Relaxed crystal structures

ScAlB (P-3m1), relaxed in r2SCAN:
{"group": "P-3m1", "cell": {"a": 3.125, "c": 10.547}, "sites": [["Sc", "2c", 0, 0, 0.1627], ["Al", "2d", "1/3", "2/3", 0.3976], ["B", "2d", "1/3", "2/3", -0.0003]]}

ScMgB (P63/mmc), relaxed in r2SCAN:
{"group": "P6_3/mmc", "cell": {"a": 3.173, "c": 23.027}, "sites": [["Sc", "4f", "1/3", "2/3", 0.1758], ["Mg", "4f", "1/3", "2/3", 0.5574], ["B", "2b", 0, 0, 0.25], ["B", "2d", "1/3", "2/3", 0.75]]}

ScMgB (P63/mmc), no spin, relaxed in r2SCAN:
{"group": "P6_3/mmc", "cell": {"a": 3.176, "c": 22.977}, "sites": [["Sc", "4f", "1/3", "2/3", 0.1757], ["Mg", "4f", "1/3", "2/3", 0.5572], ["B", "2b", 0, 0, 0.25], ["B", "2d", "1/3", "2/3", 0.75]]}

ScMgB (P-3m1), relaxed in r2SCAN:
{"group": "P-3m1", "cell": {"a": 3.174, "c": 22.864}, "sites": [["Sc", "1a", 0, 0, 0], ["Sc", "2c", 0, 0, 0.1512], ["Sc", "1b", 0, 0, 0.5], ["B", "2d", "1/3", "2/3", 0.0778], ["B", "2d", "1/3", "2/3", 0.9224], ["Mg", "2d", "1/3", "2/3", 0.2702], ["Mg", "2d", "1/3", "2/3", 0.6158]]}

ScMgB (Cmcm), relaxed in r2SCAN:
{"group": "Cmcm", "cell": {"a": 3.406, "b": 18.662, "c": 3.154}, "sites": [["Sc", "4c", 0, 0.0745, 0.25], ["Mg", "4c", 0, 0.3034, 0.25], ["B", "4c", 0, 0.4809, 0.25]]}

ScSiB (Imma), relaxed in r2SCAN:
{"group": "Imma", "cell": {"a": 3.81, "b": 3.35, "c": 12.146}, "sites": [["Sc", "4e", 0, 0.25, 0.6125], ["Si", "4e", 0, 0.25, 0.1985], ["B", "4e", 0, 0.25, 0.0317]]}

ScVSi (P-62m), relaxed in r2SCAN:
{"group": "P-62m", "cell": {"a": 6.648, "c": 3.929}, "sites": [["Sc", "3g", 0.5901, 0, 0.5], ["V", "3f", 0.2199, 0, 0], ["Si", "2c", "1/3", "2/3", 0], ["Si", "1b", 0, 0, 0.5]]}
